Relaxed structures from a DFT study of N at the Σ11 (113)[1-10] symmetric tilt grain boundary in fcc Rh

They can include metastable forms and reference structures, such as a clean host or a free molecule. Learned potentials proposed many of the starting structures, and made any amorphous part.

A periodic cell (NRh168), relaxed in r2SCAN with the first 21 atoms held:
169
Lattice="9.4061 4.4566 0 0 8.9132 0 0 0 27.7499" pbc="T T T"
Rh 1.344 3.24 0
Rh 4.031 3.24 0
Rh 6.719 3.24 0
Rh 0 7.696 0
Rh 2.687 7.696 0
Rh 5.375 7.696 0
Rh 8.062 7.696 0
Rh 0 1.211 1.266
Rh 1.344 5.667 1.266
Rh 4.031 5.668 1.266
Rh 6.719 5.668 1.266
Rh 2.687 10.124 1.266
Rh 5.375 10.124 1.266
Rh 8.062 10.124 1.266
Rh 0 1.211 26.484
Rh 1.344 5.667 26.484
Rh 4.031 5.668 26.484
Rh 6.719 5.668 26.484
Rh 2.687 10.124 26.484
Rh 5.375 10.124 26.484
Rh 8.062 10.124 26.484
Rh 2.686 3.651 2.321
Rh 5.372 3.651 2.319
Rh 1.342 8.108 2.321
Rh 4.03 8.108 2.321
Rh 6.718 8.107 2.32
Rh 9.405 8.108 2.321
Rh 8.06 12.564 2.321
Rh 1.343 1.632 3.502
Rh -0.001 6.089 3.501
Rh 2.687 6.089 3.501
Rh 5.375 6.089 3.5
Rh 8.062 6.089 3.502
Rh 4.03 10.546 3.501
Rh 6.718 10.545 3.5
Rh 1.343 4.057 4.636
Rh 4.029 4.057 4.636
Rh 6.715 4.057 4.633
Rh 2.688 8.513 4.636
Rh 5.376 8.514 4.633
Rh 8.062 8.514 4.636
Rh 9.404 12.97 4.636
Rh 2.686 2.034 5.781
Rh 1.342 6.487 5.778
Rh 4.031 6.49 5.78
Rh 6.717 6.491 5.779
Rh 9.405 6.491 5.781
Rh 5.373 10.948 5.779
Rh 8.059 10.947 5.779
Rh -0.001 4.466 6.924
Rh 2.686 4.466 6.924
Rh 5.372 4.47 6.923
Rh 8.057 4.468 6.919
Rh 1.342 8.921 6.916
Rh 4.034 8.925 6.919
Rh 6.719 8.927 6.923
Rh 1.344 2.443 8.069
Rh 4.035 2.448 8.066
Rh 2.692 6.896 8.062
Rh 5.378 6.903 8.066
Rh 8.058 6.904 8.065
Rh 6.715 11.359 8.066
Rh 9.401 11.353 8.062
Rh 1.342 4.873 9.209
Rh 4.033 4.877 9.214
Rh 6.71 4.877 9.21
Rh 9.385 4.866 9.189
Rh 2.707 9.321 9.189
Rh 5.382 9.334 9.211
Rh 8.059 9.334 9.214
Rh 1.342 7.276 10.312
Rh 5.379 2.849 10.358
Rh 2.704 2.864 10.352
Rh 4.032 7.301 10.35
Rh 6.711 7.305 10.357
Rh 9.386 7.321 10.352
Rh 8.059 11.758 10.351
Rh 1.343 0.891 11.37
Rh 2.688 5.274 11.535
Rh 5.364 5.281 11.546
Rh 8.016 5.289 11.511
Rh 4.075 9.746 11.51
Rh 6.729 9.737 11.547
Rh 9.404 9.731 11.535
Rh 1.341 3.294 12.609
Rh 4.028 3.259 12.611
Rh 6.712 3.266 12.609
Rh 2.733 7.663 12.62
Rh 5.378 7.722 12.61
Rh 8.061 7.716 12.612
Rh 9.357 12.119 12.62
N 1.342 9.008 13.091
Rh 1.34 5.663 13.904
Rh 4.035 5.67 13.892
Rh 6.713 5.683 13.881
Rh 9.352 5.694 13.935
Rh 5.374 10.139 13.88
Rh 8.051 10.127 13.893
Rh 2.736 10.15 13.936
Rh 6.715 3.259 15.148
Rh 5.373 7.716 15.149
Rh 1.34 3.276 15.163
Rh 4.033 3.262 15.157
Rh 2.701 7.677 15.201
Rh 8.056 7.718 15.157
Rh 9.386 12.133 15.201
Rh 2.692 5.262 16.227
Rh 5.381 5.286 16.221
Rh 8.05 5.275 16.236
Rh 4.042 9.732 16.236
Rh 6.71 9.742 16.221
Rh 9.399 9.719 16.228
Rh 1.343 0.81 16.252
Rh 2.687 2.833 17.398
Rh 5.374 2.844 17.396
Rh 1.342 7.283 17.415
Rh 4.036 7.292 17.408
Rh 6.716 7.3 17.397
Rh 9.403 7.29 17.399
Rh 8.054 11.749 17.409
Rh 1.342 4.864 18.543
Rh 4.033 4.866 18.54
Rh 6.715 4.871 18.539
Rh 9.402 4.865 18.543
Rh 2.689 9.321 18.543
Rh 5.376 9.328 18.539
Rh 8.058 9.323 18.54
Rh 1.343 2.438 19.681
Rh 4.031 2.438 19.681
Rh 2.688 6.892 19.686
Rh 5.375 6.895 19.682
Rh 8.062 6.895 19.681
Rh 9.405 11.349 19.686
Rh 6.717 11.352 19.682
Rh 2.687 4.461 20.826
Rh 5.374 4.461 20.827
Rh 8.06 4.461 20.827
Rh 1.342 8.918 20.827
Rh 4.03 8.918 20.827
Rh 6.717 8.918 20.827
Rh 9.404 8.917 20.826
Rh 2.685 2.028 21.969
Rh 1.341 6.484 21.97
Rh 4.03 6.484 21.971
Rh 6.718 6.485 21.971
Rh 9.404 6.485 21.969
Rh 5.371 10.941 21.971
Rh 8.059 10.941 21.971
Rh 1.342 4.054 23.113
Rh 4.029 4.054 23.114
Rh 6.716 4.054 23.114
Rh 2.686 8.511 23.113
Rh 5.374 8.511 23.114
Rh 8.061 8.51 23.114
Rh 9.404 12.967 23.113
Rh 1.343 1.629 24.249
Rh 2.686 6.086 24.25
Rh 8.062 6.086 24.25
Rh 9.405 10.543 24.25
Rh 5.374 6.086 24.25
Rh 4.029 10.542 24.25
Rh 6.717 10.542 24.25
Rh 2.685 3.649 25.429
Rh 5.373 3.649 25.43
Rh 1.342 8.105 25.429
Rh 4.029 8.105 25.429
Rh 6.717 8.105 25.43
Rh 9.404 8.105 25.429
Rh 8.06 12.562 25.429

A periodic cell (NRh168), relaxed in r2SCAN with the first 21 atoms held:
169
Lattice="9.4061 4.4566 0 0 8.9132 0 0 0 27.7499" pbc="T T T"
Rh 1.344 3.24 0
Rh 4.031 3.24 0
Rh 6.719 3.24 0
Rh 0 7.696 0
Rh 2.687 7.696 0
Rh 5.375 7.696 0
Rh 8.062 7.696 0
Rh 0 1.211 1.266
Rh 1.344 5.667 1.266
Rh 4.031 5.668 1.266
Rh 6.719 5.668 1.266
Rh 2.687 10.124 1.266
Rh 5.375 10.124 1.266
Rh 8.062 10.124 1.266
Rh 0 1.211 26.484
Rh 1.344 5.667 26.484
Rh 4.031 5.668 26.484
Rh 6.719 5.668 26.484
Rh 2.687 10.124 26.484
Rh 5.375 10.124 26.484
Rh 8.062 10.124 26.484
Rh -0.001 3.651 2.321
Rh 2.686 3.651 2.321
Rh 5.372 3.651 2.321
Rh 1.342 8.107 2.321
Rh 4.029 8.107 2.321
Rh 6.717 8.107 2.321
Rh 8.06 12.564 2.321
Rh 1.343 1.631 3.502
Rh 2.687 6.088 3.502
Rh 5.375 6.088 3.502
Rh 8.061 6.088 3.5
Rh 4.03 10.545 3.501
Rh 6.719 10.544 3.499
Rh 9.405 10.544 3.502
Rh 1.344 4.056 4.638
Rh 4.029 4.056 4.639
Rh 6.717 4.055 4.635
Rh -0.001 8.513 4.635
Rh 2.686 8.513 4.637
Rh 5.373 8.513 4.636
Rh 8.061 8.511 4.634
Rh 2.685 2.032 5.782
Rh 1.342 6.489 5.781
Rh 4.028 6.489 5.781
Rh 6.714 6.488 5.777
Rh 9.404 6.49 5.779
Rh 5.372 10.946 5.78
Rh 8.062 10.945 5.777
Rh 2.686 4.466 6.926
Rh 5.374 4.466 6.924
Rh 8.062 4.466 6.923
Rh 1.343 8.922 6.923
Rh 4.029 8.921 6.924
Rh 6.717 8.922 6.923
Rh 9.404 8.923 6.924
Rh 1.338 2.44 8.07
Rh 4.036 2.441 8.07
Rh 2.687 6.897 8.069
Rh 5.375 6.9 8.068
Rh 8.053 6.899 8.057
Rh 6.727 11.355 8.057
Rh 9.405 11.357 8.067
Rh 1.339 4.875 9.213
Rh 4.033 4.874 9.214
Rh 6.72 4.877 9.211
Rh 9.401 4.877 9.208
Rh 2.686 9.326 9.21
Rh 5.378 9.334 9.209
Rh 8.058 9.334 9.21
Rh 2.685 2.83 10.324
Rh 5.381 2.845 10.34
Rh 1.338 7.296 10.349
Rh 4.032 7.296 10.35
Rh 9.396 7.302 10.34
Rh 6.718 7.304 10.352
Rh 8.059 11.76 10.352
Rh 1.338 0.808 11.512
Rh 2.686 5.283 11.51
Rh 5.392 5.298 11.523
Rh 8.067 5.284 11.536
Rh 4.034 9.722 11.512
Rh 6.711 9.741 11.535
Rh 9.386 9.755 11.523
Rh 1.265 3.293 12.562
Rh 4.106 3.293 12.563
Rh 6.722 3.265 12.601
Rh 2.685 7.67 12.582
Rh 5.376 7.721 12.602
Rh 8.055 7.722 12.6
Rh 9.4 12.178 12.602
N 2.685 2.881 13.876
Rh 1.327 5.722 13.874
Rh 4.04 5.723 13.874
Rh 6.712 5.69 13.873
Rh 9.367 5.657 13.874
Rh 2.683 9.887 13.873
Rh 5.406 10.114 13.874
Rh 8.061 10.146 13.873
Rh 6.721 3.265 15.15
Rh 5.375 7.722 15.148
Rh 8.053 7.722 15.15
Rh 9.399 12.178 15.148
Rh 1.264 3.294 15.187
Rh 4.106 3.294 15.188
Rh 2.684 7.671 15.167
Rh 1.338 0.81 16.235
Rh 2.686 5.285 16.238
Rh 5.392 5.3 16.226
Rh 8.066 5.286 16.213
Rh 4.034 9.723 16.236
Rh 6.711 9.742 16.213
Rh 9.386 9.756 16.226
Rh 2.686 2.831 17.424
Rh 5.381 2.846 17.409
Rh 1.338 7.297 17.399
Rh 4.032 7.297 17.399
Rh 6.718 7.305 17.398
Rh 9.396 7.303 17.409
Rh 8.058 11.761 17.398
Rh 1.339 4.874 18.536
Rh 4.033 4.874 18.536
Rh 6.72 4.877 18.539
Rh 9.4 4.876 18.541
Rh 2.686 9.325 18.54
Rh 5.377 9.333 18.541
Rh 8.058 9.333 18.539
Rh 1.338 2.441 19.679
Rh 4.035 2.442 19.679
Rh 2.686 6.898 19.68
Rh 5.374 6.901 19.682
Rh 8.053 6.9 19.692
Rh 6.726 11.356 19.692
Rh 9.405 11.358 19.682
Rh 2.686 4.466 20.824
Rh 5.373 4.466 20.825
Rh 8.061 4.466 20.827
Rh 1.343 8.922 20.826
Rh 4.029 8.922 20.826
Rh 6.716 8.923 20.826
Rh 9.404 8.923 20.825
Rh 2.685 2.032 21.968
Rh 1.342 6.489 21.969
Rh 4.028 6.489 21.969
Rh 6.714 6.487 21.973
Rh 9.404 6.489 21.97
Rh 5.372 10.945 21.97
Rh 8.061 10.944 21.973
Rh 1.343 4.058 23.111
Rh 4.029 4.058 23.111
Rh 6.717 4.056 23.114
Rh 2.686 8.515 23.113
Rh 5.373 8.514 23.114
Rh 8.061 8.513 23.115
Rh 9.405 12.971 23.114
Rh 1.342 1.631 24.249
Rh 2.686 6.088 24.248
Rh 5.374 6.088 24.249
Rh 4.03 10.545 24.249
Rh 9.405 10.544 24.248
Rh 8.06 6.088 24.251
Rh 6.718 10.544 24.251
Rh 5.372 3.65 25.43
Rh 2.685 3.65 25.429
Rh 1.341 8.106 25.429
Rh 4.029 8.107 25.429
Rh 6.717 8.106 25.43
Rh 9.405 8.107 25.429
Rh 8.06 12.563 25.43

A periodic cell (NRh168), relaxed in r2SCAN with the first 21 atoms held:
169
Lattice="9.4061 4.4566 0 0 8.9132 0 0 0 27.7499" pbc="T T T"
Rh 1.344 3.24 0
Rh 4.031 3.24 0
Rh 6.719 3.24 0
Rh 0 7.696 0
Rh 2.687 7.696 0
Rh 5.375 7.696 0
Rh 8.062 7.696 0
Rh 0 1.211 1.266
Rh 1.344 5.667 1.266
Rh 4.031 5.668 1.266
Rh 6.719 5.668 1.266
Rh 2.687 10.124 1.266
Rh 5.375 10.124 1.266
Rh 8.062 10.124 1.266
Rh 0 1.211 26.484
Rh 1.344 5.667 26.484
Rh 4.031 5.668 26.484
Rh 6.719 5.668 26.484
Rh 2.687 10.124 26.484
Rh 5.375 10.124 26.484
Rh 8.062 10.124 26.484
Rh -0.001 3.65 2.321
Rh 5.373 3.65 2.321
Rh 2.686 3.65 2.322
Rh 1.343 8.106 2.321
Rh 4.029 8.107 2.321
Rh 6.717 8.106 2.321
Rh 8.061 12.563 2.32
Rh 1.343 1.629 3.501
Rh -0.001 6.086 3.503
Rh 2.687 6.086 3.503
Rh 5.375 6.086 3.502
Rh 8.062 6.086 3.5
Rh 4.031 10.542 3.501
Rh 6.719 10.543 3.5
Rh 1.343 4.052 4.638
Rh 4.031 4.052 4.638
Rh 6.72 4.052 4.634
Rh 0 8.51 4.636
Rh 2.687 8.51 4.637
Rh 5.374 8.51 4.636
Rh 8.06 8.509 4.633
Rh 2.686 2.027 5.78
Rh 1.342 6.486 5.782
Rh 4.03 6.486 5.782
Rh 6.715 6.485 5.78
Rh 9.403 6.485 5.78
Rh 5.375 10.941 5.78
Rh 8.062 10.941 5.78
Rh 2.687 4.46 6.922
Rh 5.376 4.461 6.923
Rh 8.062 4.462 6.925
Rh 1.343 8.918 6.925
Rh 4.032 8.917 6.925
Rh 6.718 8.918 6.925
Rh 9.404 8.918 6.923
Rh 1.338 2.434 8.065
Rh 4.037 2.434 8.064
Rh -0.001 6.896 8.07
Rh 2.688 6.893 8.069
Rh 5.376 6.896 8.07
Rh 8.056 6.894 8.062
Rh 6.726 11.351 8.062
Rh 1.338 4.867 9.207
Rh 4.037 4.867 9.207
Rh 6.723 4.868 9.213
Rh 9.401 4.868 9.214
Rh 2.687 9.321 9.208
Rh 5.379 9.325 9.214
Rh 8.058 9.324 9.212
Rh 0 2.838 10.347
Rh 2.687 2.823 10.31
Rh 5.373 2.838 10.346
Rh 1.337 7.296 10.353
Rh 4.037 7.297 10.353
Rh 6.723 7.295 10.359
Rh 8.056 11.751 10.359
Rh 2.687 5.305 11.444
Rh 1.338 0.808 11.526
Rh 5.401 5.28 11.511
Rh 8.065 5.273 11.541
Rh 4.036 9.721 11.526
Rh 6.716 9.731 11.54
Rh 9.38 9.736 11.512
Rh 1.331 3.229 12.578
Rh 4.043 3.229 12.578
Rh 6.71 3.254 12.604
Rh 0.001 7.706 12.604
Rh 2.686 7.726 12.595
Rh 5.372 7.706 12.604
Rh 8.069 7.71 12.604
N 2.687 4.098 13.874
Rh 1.338 5.692 13.874
Rh 4.033 5.691 13.874
Rh 6.707 5.678 13.873
Rh 9.391 5.656 13.874
Rh 2.685 10.062 13.874
Rh 5.386 10.112 13.874
Rh 8.07 10.134 13.874
Rh 6.71 3.254 15.146
Rh 0.001 7.706 15.146
Rh 5.372 7.706 15.146
Rh 8.069 7.71 15.146
Rh 1.329 3.23 15.172
Rh 4.043 3.231 15.171
Rh 2.686 7.727 15.156
Rh 1.338 0.809 16.223
Rh 5.402 5.282 16.237
Rh 8.065 5.275 16.208
Rh 4.036 9.723 16.223
Rh 6.716 9.732 16.208
Rh 9.38 9.738 16.237
Rh 2.688 5.307 16.305
Rh 0 2.839 17.402
Rh 2.688 2.824 17.438
Rh 5.374 2.839 17.402
Rh 1.337 7.297 17.396
Rh 4.037 7.297 17.395
Rh 6.723 7.296 17.39
Rh 8.057 11.752 17.39
Rh 1.338 4.866 18.543
Rh 4.037 4.867 18.543
Rh 6.723 4.867 18.537
Rh 9.401 4.868 18.536
Rh 2.687 9.32 18.541
Rh 5.379 9.324 18.536
Rh 8.059 9.323 18.538
Rh 1.339 2.435 19.684
Rh 4.037 2.435 19.685
Rh 0 6.897 19.68
Rh 2.688 6.894 19.681
Rh 5.377 6.897 19.679
Rh 8.056 6.895 19.687
Rh 6.726 11.351 19.688
Rh 2.687 4.46 20.828
Rh 5.376 4.461 20.826
Rh 8.062 4.463 20.825
Rh 1.343 8.918 20.825
Rh 4.032 8.918 20.825
Rh 6.718 8.919 20.825
Rh 9.404 8.918 20.826
Rh 2.686 2.027 21.969
Rh 1.343 6.486 21.968
Rh 4.03 6.486 21.967
Rh 6.716 6.485 21.97
Rh 9.403 6.485 21.97
Rh 5.375 10.941 21.97
Rh 8.062 10.941 21.97
Rh 1.343 4.054 23.111
Rh 4.031 4.054 23.111
Rh 6.72 4.054 23.116
Rh 0 8.511 23.114
Rh 2.687 8.511 23.112
Rh 5.374 8.511 23.114
Rh 8.06 8.511 23.116
Rh 1.343 1.629 24.249
Rh 2.687 6.086 24.248
Rh 5.375 6.086 24.248
Rh 4.031 10.543 24.249
Rh 9.405 10.542 24.248
Rh 8.061 6.086 24.25
Rh 6.719 10.543 24.25
Rh 2.686 3.649 25.428
Rh 5.373 3.649 25.429
Rh 1.342 8.105 25.429
Rh 4.029 8.106 25.429
Rh 6.717 8.105 25.43
Rh 9.405 8.105 25.429
Rh 8.061 12.562 25.43

A periodic cell (NRh168), relaxed in r2SCAN with the first 21 atoms held:
169
Lattice="9.4061 4.4566 0 0 8.9132 0 0 0 27.7499" pbc="T T T"
Rh 1.344 3.24 0
Rh 4.031 3.24 0
Rh 6.719 3.24 0
Rh 0 7.696 0
Rh 2.687 7.696 0
Rh 5.375 7.696 0
Rh 8.062 7.696 0
Rh 0 1.211 1.266
Rh 1.344 5.667 1.266
Rh 4.031 5.668 1.266
Rh 6.719 5.668 1.266
Rh 2.687 10.124 1.266
Rh 5.375 10.124 1.266
Rh 8.062 10.124 1.266
Rh 0 1.211 26.484
Rh 1.344 5.667 26.484
Rh 4.031 5.668 26.484
Rh 6.719 5.668 26.484
Rh 2.687 10.124 26.484
Rh 5.375 10.124 26.484
Rh 8.062 10.124 26.484
Rh 2.686 3.651 2.322
Rh 5.373 3.651 2.321
Rh 1.342 8.108 2.321
Rh 4.03 8.108 2.321
Rh 6.718 8.108 2.321
Rh 9.405 8.108 2.321
Rh 8.06 12.564 2.321
Rh 1.343 1.632 3.501
Rh 0 6.089 3.501
Rh 2.687 6.088 3.5
Rh 5.374 6.089 3.501
Rh 8.061 6.089 3.501
Rh 4.031 10.545 3.501
Rh 6.719 10.545 3.501
Rh 1.343 4.058 4.637
Rh 4.03 4.058 4.638
Rh 6.717 4.057 4.635
Rh 2.687 8.512 4.635
Rh 5.375 8.513 4.636
Rh 8.063 8.514 4.636
Rh 9.404 12.97 4.636
Rh 2.685 2.033 5.776
Rh 1.343 6.489 5.779
Rh 4.029 6.489 5.78
Rh 6.717 6.492 5.781
Rh 9.404 6.492 5.781
Rh 5.373 10.949 5.781
Rh 8.06 10.949 5.781
Rh 2.687 4.465 6.926
Rh 5.375 4.469 6.923
Rh 8.06 4.469 6.923
Rh 1.339 8.92 6.917
Rh 4.034 8.919 6.916
Rh 6.718 8.926 6.924
Rh 9.404 8.925 6.922
Rh 1.335 2.438 8.064
Rh 4.039 2.437 8.064
Rh -0.001 6.899 8.067
Rh 2.687 6.893 8.068
Rh 5.374 6.899 8.067
Rh 8.055 6.903 8.063
Rh 6.725 11.36 8.064
Rh 1.334 4.88 9.216
Rh 4.039 4.879 9.216
Rh 6.721 4.883 9.213
Rh 9.4 4.878 9.204
Rh 2.687 9.309 9.172
Rh 5.379 9.334 9.205
Rh 8.058 9.339 9.212
Rh 2.685 2.879 10.288
Rh 5.418 2.856 10.336
Rh 9.36 7.313 10.336
Rh 1.34 7.297 10.355
Rh 4.032 7.296 10.356
Rh 6.71 7.303 10.361
Rh 8.068 11.759 10.361
Rh 1.272 0.762 11.51
Rh 2.686 5.319 11.527
Rh 5.384 5.284 11.53
Rh 8.055 5.285 11.548
Rh 4.101 9.676 11.511
Rh 6.725 9.741 11.548
Rh 9.395 9.74 11.53
N 2.686 2.028 12.13
Rh 6.725 3.257 12.616
Rh 2.686 7.672 12.628
Rh 5.381 7.71 12.623
Rh 8.053 7.714 12.616
Rh 9.397 12.166 12.623
Rh 1.273 3.331 12.664
Rh 4.099 3.331 12.665
Rh 1.338 5.692 13.892
Rh 4.03 5.692 13.892
Rh 6.71 5.683 13.883
Rh 9.364 5.667 13.915
Rh 5.411 10.123 13.916
Rh 8.064 10.139 13.883
Rh 2.685 10.084 13.978
Rh 1.33 3.261 15.193
Rh 4.039 3.261 15.194
Rh 6.719 3.254 15.156
Rh 2.684 7.716 15.166
Rh 5.374 7.709 15.158
Rh 8.056 7.711 15.156
Rh 9.401 12.166 15.158
Rh 1.333 0.814 16.237
Rh 2.686 5.277 16.219
Rh 5.378 5.275 16.221
Rh 8.058 5.272 16.223
Rh 4.04 9.727 16.237
Rh 6.721 9.729 16.223
Rh 9.401 9.731 16.221
Rh 2.686 2.835 17.407
Rh 5.378 2.835 17.406
Rh 1.34 7.291 17.4
Rh 4.032 7.291 17.4
Rh 6.717 7.293 17.4
Rh 9.4 7.291 17.406
Rh 8.061 11.75 17.4
Rh 1.341 4.869 18.538
Rh 4.031 4.869 18.538
Rh 6.717 4.869 18.539
Rh 9.401 4.868 18.544
Rh 2.686 9.324 18.543
Rh 5.377 9.324 18.544
Rh 8.061 9.326 18.538
Rh 1.343 2.438 19.683
Rh 4.031 2.438 19.684
Rh 2.687 6.894 19.68
Rh 5.374 6.894 19.682
Rh 8.061 6.896 19.684
Rh 6.719 11.352 19.684
Rh 9.405 11.351 19.682
Rh 0 4.461 20.827
Rh 2.686 4.462 20.825
Rh 5.372 4.461 20.827
Rh 8.059 4.461 20.828
Rh 1.341 8.917 20.826
Rh 4.031 8.917 20.826
Rh 6.719 8.918 20.828
Rh 2.685 2.027 21.969
Rh 1.342 6.485 21.969
Rh 4.028 6.485 21.969
Rh 6.716 6.485 21.971
Rh 9.403 6.484 21.971
Rh 5.373 10.941 21.971
Rh 8.061 10.941 21.971
Rh 1.343 4.054 23.113
Rh 4.03 4.055 23.113
Rh 6.717 4.054 23.114
Rh 2.686 8.511 23.113
Rh 5.373 8.511 23.114
Rh 8.061 8.511 23.114
Rh 9.405 12.967 23.114
Rh 1.343 1.629 24.249
Rh 2.686 6.086 24.249
Rh 4.029 10.542 24.249
Rh -0.001 6.086 24.25
Rh 5.373 6.085 24.25
Rh 8.061 6.086 24.25
Rh 6.718 10.542 24.25
Rh 2.686 3.649 25.428
Rh 5.372 3.648 25.43
Rh 1.342 8.105 25.43
Rh 4.029 8.106 25.429
Rh 6.717 8.105 25.429
Rh 9.404 8.105 25.429
Rh 8.06 12.561 25.429

A periodic cell (NRh168), relaxed in r2SCAN with the first 21 atoms held:
169
Lattice="9.4061 4.4566 0 0 8.9132 0 0 0 27.7499" pbc="T T T"
Rh 1.344 3.24 0
Rh 4.031 3.24 0
Rh 6.719 3.24 0
Rh 0 7.696 0
Rh 2.687 7.696 0
Rh 5.375 7.696 0
Rh 8.062 7.696 0
Rh 0 1.211 1.266
Rh 1.344 5.667 1.266
Rh 4.031 5.668 1.266
Rh 6.719 5.668 1.266
Rh 2.687 10.124 1.266
Rh 5.375 10.124 1.266
Rh 8.062 10.124 1.266
Rh 0 1.211 26.484
Rh 1.344 5.667 26.484
Rh 4.031 5.668 26.484
Rh 6.719 5.668 26.484
Rh 2.687 10.124 26.484
Rh 5.375 10.124 26.484
Rh 8.062 10.124 26.484
Rh 2.687 3.65 2.322
Rh 5.374 3.651 2.321
Rh 1.342 8.106 2.321
Rh 4.029 8.107 2.321
Rh 6.716 8.108 2.321
Rh 9.404 8.107 2.322
Rh 8.061 12.564 2.321
Rh 1.343 1.629 3.5
Rh 0 6.088 3.502
Rh 2.687 6.088 3.502
Rh 5.374 6.088 3.5
Rh 8.061 6.088 3.501
Rh 4.032 10.544 3.5
Rh 6.719 10.545 3.5
Rh 1.343 4.054 4.634
Rh 4.031 4.056 4.636
Rh 6.718 4.058 4.637
Rh 0 8.511 4.636
Rh 2.686 8.511 4.636
Rh 5.373 8.515 4.637
Rh 8.06 8.513 4.636
Rh 2.69 2.028 5.776
Rh 1.342 6.486 5.781
Rh 4.032 6.49 5.779
Rh 6.716 6.49 5.782
Rh 9.401 6.485 5.776
Rh 5.373 10.947 5.782
Rh 8.058 10.947 5.778
Rh 2.696 4.458 6.917
Rh 5.38 4.466 6.921
Rh 8.062 4.464 6.923
Rh 1.343 8.914 6.921
Rh 4.029 8.92 6.924
Rh 6.711 8.922 6.921
Rh 9.396 8.915 6.916
Rh 1.343 2.413 8.037
Rh 4.035 2.44 8.067
Rh 2.699 6.904 8.071
Rh 5.378 6.902 8.069
Rh 8.058 6.896 8.067
Rh 6.715 11.359 8.068
Rh 9.394 11.362 8.07
Rh 1.342 4.913 9.134
Rh 4.073 4.883 9.199
Rh 6.725 4.871 9.225
Rh 9.405 4.866 9.216
Rh 2.686 9.322 9.217
Rh 5.367 9.327 9.225
Rh 8.018 9.34 9.198
Rh 2.752 2.785 10.345
Rh 9.338 7.242 10.345
Rh 5.387 2.838 10.368
Rh 1.341 7.332 10.358
Rh 4.036 7.299 10.359
Rh 6.704 7.295 10.368
Rh 8.053 11.756 10.36
N 1.343 4.102 10.956
Rh 1.343 0.764 11.565
Rh 2.76 5.335 11.598
Rh 5.385 5.261 11.556
Rh 8.056 5.271 11.562
Rh 4.036 9.727 11.561
Rh 6.707 9.719 11.556
Rh 9.332 9.792 11.597
Rh 6.725 3.25 12.621
Rh 2.69 7.716 12.632
Rh 5.365 7.708 12.62
Rh 9.4 12.173 12.632
Rh 1.342 3.165 12.715
Rh 4.081 3.238 12.651
Rh 8.01 7.694 12.651
Rh 1.341 5.714 13.95
Rh 4.034 5.677 13.905
Rh 6.715 5.671 13.898
Rh 9.395 5.67 13.898
Rh 2.692 10.126 13.898
Rh 5.372 10.128 13.899
Rh 8.053 10.133 13.904
Rh 1.341 3.277 15.202
Rh 4.028 3.255 15.17
Rh 6.715 3.252 15.157
Rh 2.688 7.721 15.163
Rh 5.373 7.708 15.157
Rh 8.06 7.712 15.169
Rh 9.399 12.178 15.163
Rh 1.342 0.819 16.228
Rh 2.693 5.28 16.233
Rh 5.38 5.273 16.223
Rh 8.059 5.274 16.224
Rh 4.033 9.73 16.224
Rh 6.712 9.729 16.224
Rh 9.399 9.736 16.233
Rh 2.69 2.834 17.406
Rh 5.376 2.838 17.403
Rh 1.342 7.294 17.404
Rh 4.032 7.296 17.401
Rh 6.714 7.295 17.403
Rh 9.399 7.291 17.406
Rh 8.058 11.752 17.401
Rh 1.342 4.869 18.542
Rh 4.032 4.87 18.541
Rh 6.718 4.871 18.542
Rh 9.404 4.87 18.541
Rh 2.686 9.326 18.541
Rh 5.372 9.328 18.542
Rh 8.058 9.327 18.541
Rh 1.343 2.439 19.684
Rh 4.031 2.439 19.685
Rh 2.687 6.896 19.682
Rh 5.374 6.897 19.683
Rh 8.061 6.896 19.685
Rh 6.718 11.353 19.683
Rh 9.405 11.352 19.682
Rh 2.686 4.462 20.827
Rh 5.374 4.462 20.828
Rh 8.061 4.462 20.827
Rh 1.342 8.918 20.827
Rh 4.029 8.919 20.827
Rh 6.716 8.919 20.828
Rh 9.404 8.918 20.827
Rh 2.686 2.029 21.971
Rh 1.341 6.486 21.97
Rh 4.028 6.486 21.97
Rh 6.716 6.486 21.971
Rh 9.403 6.486 21.971
Rh 5.373 10.942 21.972
Rh 8.06 10.942 21.97
Rh 1.342 4.055 23.113
Rh 4.03 4.055 23.113
Rh 6.718 4.055 23.114
Rh 2.686 8.512 23.113
Rh 5.373 8.511 23.114
Rh 8.061 8.511 23.113
Rh 9.405 12.968 23.113
Rh 1.342 1.63 24.25
Rh 2.686 6.086 24.25
Rh 9.405 10.543 24.25
Rh 5.373 6.086 24.25
Rh 8.061 6.087 24.25
Rh 4.03 10.543 24.251
Rh 6.718 10.543 24.25
Rh 2.686 3.649 25.429
Rh 5.373 3.649 25.43
Rh 1.341 8.105 25.43
Rh 4.029 8.105 25.429
Rh 6.717 8.105 25.429
Rh 9.404 8.106 25.429
Rh 8.06 12.562 25.429
